Relaxed point defects in Zn2SnSiN4 (Pmn21)

Each is one defect in a periodic cell, named by the atoms that it adds and removes. Nearby atoms may have rearranged, and its site needn't be the most stable one. Unless it was free, the lattice is the bulk crystal's, which may come from another functional.

V in place of one Sn atom (N32Si8Sn7VZn16, charge -1, atomic moments summing to 1.8 μB), loosely relaxed in r2SCAN:
64
Lattice="6.3482 5.6235 -5.2562 6.3482 -5.6235 -5.2562 -6.3482 5.6235 -5.2562" pbc="T T T"
N 6.35 3.801 -14.022
N 4.62 6.651 -13.712
Zn 4.768 4.737 -13.147
Si 3.194 7.457 -13.143
N 3.167 1.815 -11.398
N 9.534 1.814 -11.398
N 3.156 7.444 -11.395
N 6.35 2.125 -11.073
N 1.424 4.616 -11.1
N 4.923 4.62 -11.099
Zn 4.811 6.585 -10.583
Zn 1.562 0.942 -10.47
Zn 4.764 0.93 -10.515
Zn 7.937 0.93 -10.515
Zn 11.139 0.942 -10.47
Sn 3.176 3.668 -10.513
Si 0.002 3.767 -10.491
Si 6.351 3.791 -10.51
Zn 1.582 6.546 -10.51
Si 0.003 9.413 -10.508
N 6.35 -1.819 -8.784
N 0.002 3.736 -8.762
N 6.351 3.81 -8.766
N 1.733 1.027 -8.456
N 4.606 0.999 -8.472
N 8.095 0.999 -8.473
N -1.743 6.607 -8.465
N 1.749 6.606 -8.466
N 4.602 6.631 -8.504
N 3.163 -2.124 -8.446
N 9.537 -2.124 -8.447
N 3.194 3.505 -8.445
Zn 1.583 -0.885 -7.89
Zn 4.756 -0.935 -7.891
Zn 7.944 -0.935 -7.891
Si 3.159 1.833 -7.886
V 0.002 1.937 -7.922
Sn 6.351 1.958 -7.887
Zn -1.561 4.643 -7.89
Zn 1.564 4.643 -7.89
Zn 4.753 4.707 -7.89
Si 3.178 7.454 -7.886
Sn 0.003 7.574 -7.886
N 3.197 1.821 -6.138
N 0.002 2.145 -5.903
N 6.35 -3.503 -5.846
N 1.43 -1.004 -5.843
N 4.928 -1.008 -5.844
N 6.35 2.125 -5.818
N -4.923 4.629 -5.844
N -1.429 4.631 -5.843
N 1.432 4.631 -5.843
N 4.928 4.629 -5.844
Sn 3.176 -1.957 -5.257
Zn 4.771 0.923 -5.254
Zn 1.541 0.961 -5.327
Sn -3.173 3.672 -5.26
Sn 3.177 3.672 -5.261
Si 0.002 3.764 -5.286
N 3.158 -2.119 -3.189
N 1.751 1.007 -3.247
Zn 1.6 -0.916 -2.634
Si 3.175 1.83 -2.63
Sn 0.002 1.953 -2.649

V in place of one Sn atom (N32Si8Sn7VZn16, atomic moments summing to 0.9 μB), relaxed in r2SCAN:
64
Lattice="6.3482 5.6235 -5.2562 6.3482 -5.6235 -5.2562 -6.3482 5.6235 -5.2562" pbc="T T T"
N 6.354 3.804 -14.022
N 4.683 6.709 -13.671
Zn 4.784 4.735 -13.148
Si 3.196 7.483 -13.124
N 3.165 1.809 -11.39
N 9.539 1.808 -11.389
N 3.167 7.448 -11.382
N 6.352 2.121 -11.067
N 1.421 4.613 -11.085
N 4.93 4.621 -11.106
Zn 4.801 6.564 -10.57
Zn 1.558 0.94 -10.478
Zn 4.766 0.928 -10.512
Zn 7.936 0.927 -10.512
Zn 11.147 0.939 -10.478
Si 0.004 3.75 -10.505
Sn 3.183 3.668 -10.52
Si 6.353 3.786 -10.507
Zn 1.58 6.55 -10.51
Si 0.005 9.412 -10.508
N 6.353 3.809 -8.764
N 0.004 3.657 -8.75
N 4.584 0.997 -8.467
N 8.122 0.996 -8.467
N 3.191 3.516 -8.45
N -1.739 6.602 -8.465
N 1.748 6.604 -8.464
N 4.604 6.637 -8.508
N 3.158 -2.117 -8.435
N 9.545 -2.115 -8.435
N 1.675 1.086 -8.415
Zn 1.574 -0.887 -7.891
Zn 4.761 -0.939 -7.888
Zn 7.94 -0.939 -7.888
V 0.005 1.946 -7.911
Si 3.163 1.861 -7.868
Sn 6.352 1.951 -7.891
Zn -1.572 4.649 -7.888
Zn 1.579 4.65 -7.888
Zn 4.759 4.711 -7.888
Si -3.167 7.455 -7.881
Si 3.176 7.454 -7.88
Sn 0.003 7.575 -7.882
N 3.19 1.825 -6.127
N 0.004 2.144 -5.996
N 1.436 4.626 -5.85
N 6.352 -3.515 -5.848
N 1.427 -1.002 -5.85
N 4.935 -1.011 -5.83
N 6.352 2.127 -5.821
N -4.92 4.636 -5.838
N -1.428 4.626 -5.85
N 4.929 4.635 -5.838
Sn 3.173 -1.955 -5.264
Zn 1.557 0.941 -5.314
Zn 4.777 0.926 -5.254
Si 0.004 3.78 -5.303
Sn -3.176 3.678 -5.249
Sn 3.184 3.677 -5.249
N 0.003 3.786 -3.549
N 1.753 1.014 -3.251
N 3.167 -2.11 -3.194
Zn 1.599 -0.913 -2.632
Sn 0.005 1.947 -2.647

V in place of one Sn atom (N80Si20Sn19VZn40, charge +1), relaxed in r2SCAN:
160
Lattice="-12.6963 0 0 -6.3482 -5.6235 10.5124 -6.3482 11.247 5.2562" pbc="T T T"
N -12.697 3.595 1.791
N -8.142 1.001 2.034
N -4.554 1 2.033
N -14.304 1.109 2.105
N -11.089 1.11 2.104
N -9.527 3.511 2.055
N -3.172 3.512 2.055
Zn -14.262 -0.913 2.626
Zn -11.129 -0.909 2.627
Zn -7.952 -0.93 2.625
Zn -4.741 -0.931 2.626
Si -9.55 1.865 2.642
Sn -6.347 1.932 2.613
Si -3.146 1.865 2.641
V -12.697 1.959 2.599
Zn -14.307 4.669 2.629
Zn -11.089 4.668 2.629
Zn -7.936 4.689 2.619
Zn -4.765 4.691 2.619
N -15.863 1.828 4.377
N -9.53 1.827 4.378
N -12.697 2.181 4.42
N -15.875 7.441 4.366
N -9.52 7.439 4.366
N -14.13 4.641 4.648
N -11.266 4.64 4.647
N -14.12 -0.997 4.658
N -11.273 -0.995 4.66
N -7.775 -0.998 4.663
N -4.92 -0.999 4.663
N -6.348 2.116 4.68
N -7.773 4.623 4.657
N -4.925 4.624 4.658
N -12.699 7.749 4.689
N -6.35 7.755 4.683
Zn -14.273 0.926 5.204
Zn -11.121 0.929 5.209
Si -12.698 3.816 5.199
Si -6.348 3.782 5.25
Zn -17.475 6.559 5.244
Zn -11.12 6.571 5.249
Zn -7.921 6.556 5.245
Sn -15.87 9.295 5.25
Sn -9.521 9.292 5.249
Sn -15.872 -1.954 5.259
Sn -9.52 -1.951 5.26
Si -12.696 -1.84 5.255
Si -6.347 -1.833 5.258
Zn -7.924 0.926 5.254
Zn -4.771 0.925 5.251
Sn -15.875 3.684 5.259
Sn -9.519 3.684 5.259
Zn -14.279 6.571 5.252
Si -12.696 9.414 5.257
Si -6.348 9.414 5.256
N -12.697 3.773 6.939
N -12.698 -1.825 6.995
N -6.347 -1.819 7.003
N -6.347 3.8 6.992
N -19.043 9.434 6.998
N -12.695 9.444 7.002
N -14.435 1.004 7.25
N -15.876 -2.126 7.331
N -9.519 -2.124 7.332
N -17.294 0.99 7.29
N -10.958 1.005 7.252
N -8.098 0.99 7.292
N -15.87 3.503 7.318
N -9.523 3.503 7.318
N -17.295 6.626 7.285
N -14.447 6.634 7.289
N -10.945 6.634 7.287
N -8.095 6.624 7.286
N -15.889 9.145 7.32
N -9.503 9.143 7.32
Sn -6.348 -3.687 7.848
Si -15.873 -3.796 7.889
Si -9.519 -3.794 7.889
Sn -12.696 -3.679 7.878
Zn -17.454 -0.937 7.894
Zn -14.293 -0.93 7.864
Zn -11.107 -0.93 7.866
Zn -7.936 -0.936 7.895
Si -15.867 1.833 7.87
Si -9.525 1.833 7.871
Sn -12.697 1.949 7.875
Sn -6.347 1.949 7.878
Zn -17.45 4.696 7.877
Zn -14.283 4.694 7.859
Zn -11.108 4.694 7.858
Zn -7.939 4.694 7.877
Si -15.877 7.471 7.884
Si -9.515 7.469 7.883
Sn -19.044 7.575 7.878
Sn -12.696 7.588 7.882
N -15.885 -3.818 9.64
N -9.508 -3.816 9.639
N -15.865 1.804 9.613
N -9.528 1.805 9.614
N -15.875 7.447 9.627
N -9.517 7.444 9.626
N -19.045 -3.524 9.914
N -14.119 -1.003 9.907
N -11.277 -1.002 9.909
N -19.045 2.116 9.944
N -12.698 2.12 9.939
N -20.469 4.619 9.915
N -17.619 4.62 9.915
N -14.119 4.618 9.9
N -11.273 4.617 9.9
N -19.045 7.745 9.945
N -12.697 -3.512 9.95
N -17.632 -1.019 9.962
N -7.762 -1.017 9.963
N -12.697 7.747 9.952
Zn -17.495 -4.69 10.513
Zn -14.279 -4.704 10.504
Zn -11.113 -4.704 10.502
Zn -7.9 -4.69 10.514
Sn -15.861 -1.958 10.5
Sn -9.533 -1.956 10.5
Si -19.045 -1.891 10.507
Si -12.697 -1.845 10.506
Zn -17.468 0.928 10.5
Zn -14.272 0.924 10.503
Zn -11.123 0.927 10.501
Zn -7.925 0.93 10.504
Sn -15.868 3.663 10.497
Sn -9.522 3.664 10.497
Si -19.043 3.782 10.51
Si -12.696 3.787 10.506
Zn -20.62 6.548 10.506
Zn -17.468 6.55 10.506
Zn -14.278 6.546 10.494
Zn -11.115 6.546 10.494
N -12.698 -1.835 12.25
N -19.042 3.8 12.253
N -12.695 3.806 12.25
N -20.783 0.971 12.547
N -17.306 0.97 12.545
N -14.444 0.989 12.542
N -10.948 0.99 12.54
N -17.293 6.62 12.549
N -14.45 6.613 12.538
N -10.942 6.612 12.537
N -22.212 3.485 12.566
N -15.873 3.484 12.566
N -20.795 6.619 12.55
Si -22.216 1.822 13.135
Si -15.873 1.821 13.134
Sn -19.044 1.949 13.135
Sn -12.696 1.951 13.129
Zn -20.64 4.688 13.129
Zn -17.442 4.688 13.129
Zn -14.297 4.686 13.133
Zn -11.091 4.686 13.132
N -23.966 4.635 15.184
N -20.47 4.621 15.171
N -17.618 4.62 15.171
N -14.124 4.635 15.185
